Relaxed surfaces of CsNi25Sn5Te10 (P4/m)

Miller indices refer to the conventional cell with roughly a = 8.3 Å, c = 12.2 Å. A slab's termination, or an adsorbate's site, needn't be the most stable one. Unless it was free, the lattice is the bulk crystal's, which may come from another functional.

A (001) slab (2 Cs, 50 Ni, 10 Sn and 20 Te atoms), relaxed in r2SCAN+rVV10:
82
Lattice="8.1795 0 0 0 16.3589 0 0 0 29.1451" pbc="T T F"
Cs 0 0 8.301
Te 2.488 0.846 10.951
Te 7.343 2.514 10.957
Te 4.079 4.129 10.967
Te 0.819 5.754 10.978
Te 5.724 7.368 10.986
Te 2.455 8.991 10.986
Te 7.361 10.605 10.978
Te 4.1 12.23 10.967
Te 0.836 13.845 10.957
Te 5.691 15.513 10.951
Ni 6.548 0.817 12.628
Ni 0.812 1.64 12.638
Ni 7.368 14.719 12.638
Ni 1.631 15.542 12.628
Ni 4.09 0 12.661
Ni 3.274 2.475 12.661
Ni 5.715 3.291 12.669
Ni 0.003 4.112 12.677
Ni 2.45 4.925 12.679
Ni 4.908 5.738 12.688
Ni 7.362 6.552 12.69
Ni 1.637 7.367 12.699
Ni 4.09 8.179 12.694
Ni 6.543 8.992 12.699
Ni 0.818 9.807 12.69
Ni 3.272 10.621 12.688
Ni 5.729 11.434 12.679
Ni 8.177 12.247 12.677
Ni 2.465 13.068 12.669
Ni 4.906 13.884 12.661
Ni 0 0 14.54
Sn 2.448 0.818 14.542
Sn 7.361 2.448 14.548
Sn 0.818 13.911 14.548
Sn 5.731 15.541 14.542
Ni 4.907 1.634 14.551
Ni 1.634 3.272 14.56
Sn 4.09 4.089 14.573
Ni 6.545 4.906 14.586
Sn 0.818 5.73 14.597
Ni 3.272 6.545 14.594
Sn 5.731 7.361 14.603
Ni 0 8.179 14.606
Sn 2.449 8.998 14.603
Ni 4.907 9.814 14.594
Sn 7.361 10.629 14.597
Ni 1.634 11.453 14.586
Sn 4.09 12.27 14.573
Ni 6.545 13.087 14.56
Ni 3.272 14.725 14.551
Ni 6.542 0.812 16.447
Ni 1.637 15.547 16.447
Ni 4.09 0 16.453
Ni 0.817 1.627 16.456
Ni 3.271 2.441 16.457
Ni 5.728 3.253 16.466
Ni 8.176 4.067 16.469
Ni 2.464 4.887 16.476
Ni 4.906 5.704 16.484
Ni 7.367 6.538 16.507
Ni 1.631 7.362 16.516
Ni 4.09 8.179 16.483
Ni 6.548 8.997 16.516
Ni 0.812 9.821 16.507
Ni 3.274 10.655 16.484
Ni 5.715 11.471 16.476
Ni 0.004 12.292 16.469
Ni 2.451 13.106 16.466
Ni 4.908 13.918 16.457
Ni 7.362 14.732 16.456
Te 2.455 0.811 18.161
Te 7.36 2.426 18.168
Te 4.1 4.051 18.178
Te 0.836 5.665 18.188
Te 5.691 7.333 18.194
Te 2.488 9.025 18.194
Te 7.344 10.693 18.188
Te 4.08 12.308 18.178
Te 0.819 13.933 18.168
Te 5.724 15.548 18.161
Cs 0 8.179 20.843

A (001) slab (1 Cs, 25 Ni, 5 Sn and 10 Te atoms, net moment 0.2 μB), relaxed in r2SCAN+rVV10 with the first 25 atoms held:
41
Lattice="8.1795 0 0 0 8.1795 0 0 0 26.3756" pbc="T T F"
Ni 0 0 11.803
Sn 2.445 0.821 11.803
Ni 4.907 1.631 11.803
Sn 7.359 2.445 11.803
Ni 1.631 3.272 11.803
Sn 4.09 4.09 11.803
Ni 6.548 4.907 11.803
Sn 0.821 5.734 11.803
Ni 3.272 6.548 11.803
Sn 5.734 7.359 11.803
Ni 4.09 0 13.691
Ni 6.548 0.813 13.716
Ni 0.813 1.632 13.716
Ni 3.275 2.462 13.7
Ni 5.717 3.275 13.7
Ni 0 4.09 13.691
Ni 2.462 4.904 13.7
Ni 4.904 5.717 13.7
Ni 7.366 6.548 13.716
Ni 1.632 7.366 13.716
Te 2.484 0.834 15.404
Te 7.345 2.484 15.404
Te 4.09 4.09 15.416
Te 0.834 5.695 15.404
Te 5.695 7.345 15.404
Te 2.458 0.818 8.197
Te 7.361 2.458 8.197
Te 4.09 4.09 8.199
Te 0.818 5.722 8.197
Te 5.722 7.361 8.197
Ni 4.09 0 9.903
Ni 6.545 0.817 9.897
Ni 0.817 1.634 9.897
Ni 3.272 2.454 9.901
Ni 5.726 3.272 9.901
Ni 0 4.09 9.903
Ni 2.454 4.907 9.901
Ni 4.907 5.726 9.901
Ni 7.363 6.545 9.897
Ni 1.634 7.363 9.897
Cs 0 0 17.989
